Relaxed crystal structures

Hf5ZrN6 (C2/m), relaxed in r2SCAN:
{"group": "C2/m", "cell": {"a": 5.554, "b": 9.62, "c": 5.551, "beta": 109.46}, "sites": [["Hf", "2a", 0, 0, 0], ["Hf", "4g", 0, 0.3348, 0], ["Hf", "4h", 0, 0.1659, 0.5], ["Zr", "2d", 0, 0.5, 0.5], ["N", "4i", 0.245, 0, 0.7535], ["N", "8j", 0.2456, 0.1699, 0.246]]}

Zr4AuIn3 (P4/mmm), relaxed in r2SCAN:
{"group": "P4/mmm", "cell": {"a": 3.141, "c": 17.287}, "sites": [["Zr", "2g", 0, 0, 0.1146], ["Zr", "2g", 0, 0, 0.3715], ["Au", "1c", 0.5, 0.5, 0], ["In", "1d", 0.5, 0.5, 0.5], ["In", "2h", 0.5, 0.5, 0.243]]}

HfZr4N5 (P63/mmc), relaxed in r2SCAN:
{"group": "P6_3/mmc", "cell": {"a": 3.22, "c": 26.65}, "sites": [["Hf", "2d", "1/3", "2/3", 0.75], ["Zr", "4f", "1/3", "2/3", 0.0495], ["Zr", "4e", 0, 0, 0.1499], ["N", "2a", 0, 0, 0], ["N", "4f", "1/3", "2/3", 0.6006], ["N", "4f", "1/3", "2/3", 0.1988]]}

HfZr4N5 (R-3m), relaxed in r2SCAN:
{"group": "R-3m", "cell": {"a": 3.208, "c": 40.365}, "sites": [["Hf", "3a", 0, 0, 0], ["Zr", "6c", 0, 0, 0.4], ["Zr", "6c", 0, 0, 0.1334], ["N", "6c", 0, 0, 0.3026], ["N", "6c", 0, 0, 0.2321], ["N", "3b", 0, 0, 0.5]]}

HfZr4N5 (R-3m), relaxed in PBEsol:
{"group": "R-3m", "cell": {"a": 3.185, "c": 40.048}, "sites": [["Hf", "3a", 0, 0, 0], ["Zr", "6c", 0, 0, 0.4], ["Zr", "6c", 0, 0, 0.1334], ["N", "6c", 0, 0, 0.3021], ["N", "6c", 0, 0, 0.2325], ["N", "3b", 0, 0, 0.5]]}
